Relaxed structures from a DFT study of gaseous MoCl4(NEtMe); name: tetrachloro(ethylmethylamido)molybdenum

They can include metastable forms and fragments. An ion may have rearranged or come apart. Learned potentials proposed many of the starting structures.

The neutral form of MoCl4(NEtMe) (3 C, 4 Cl, 8 H, 1 Mo and 1 N atoms, doublet), relaxed in ωB97X-D3(BJ):
17
pbc="F F F"
Mo -0.344 0.515 1.778
Cl -1.687 -1.142 2.5
Cl 1.479 -0.815 2.365
Cl -2.247 1.834 1.588
Cl 0.593 2.134 3.029
C -0.24 -1.57 -1.359
C -0.82 -0.227 -0.934
N 0.062 0.488 0
C 1.331 1.01 -0.491
H -0.066 -2.208 -0.48
H 0.709 -1.453 -1.902
H -0.951 -2.081 -2.026
H -0.987 0.448 -1.792
H -1.794 -0.359 -0.44
H 1.771 1.692 0.249
H 1.16 1.558 -1.432
H 2.032 0.176 -0.651

The cation of MoCl4(NEtMe) (3 C, 4 Cl, 8 H, 1 Mo and 1 N atoms, charge +1, singlet), relaxed in ωB97X-D3(BJ):
17
pbc="F F F"
Mo 1.338 -1.307 -0.458
Cl 2.594 -2.536 0.865
Cl 1.677 -1.173 -2.627
Cl 2.831 0.379 -0.14
Cl 0.02 -3.112 -0.83
C -1.094 1.729 -0.594
C -1.061 0.206 -0.609
N -0.001 -0.335 0.267
C -0.016 -0.008 1.691
H -1.861 2.067 -1.306
H -0.126 2.148 -0.907
H -1.358 2.126 0.396
H -2.001 -0.248 -0.247
H -0.892 -0.178 -1.626
H 0.352 1.025 1.808
H -1.046 -0.099 2.067
H 0.643 -0.685 2.251

The anion of MoCl4(NEtMe) (3 C, 4 Cl, 8 H, 1 Mo and 1 N atoms, charge -1, triplet), relaxed in ωB97X-D3(BJ):
17
pbc="F F F"
Mo -0.324 0.516 1.886
Cl -1.352 -1.61 2.174
Cl 1.665 -0.424 2.786
Cl -2.497 1.474 1.776
Cl 0.511 2.669 2.443
C -0.396 -1.485 -1.408
C -0.819 -0.106 -0.909
N 0.107 0.436 0.082
C 1.419 0.821 -0.415
H -0.309 -2.174 -0.555
H 0.568 -1.454 -1.939
H -1.153 -1.885 -2.104
H -0.889 0.615 -1.747
H -1.811 -0.162 -0.442
H 1.939 1.418 0.343
H 1.309 1.422 -1.336
H 2.032 -0.07 -0.635
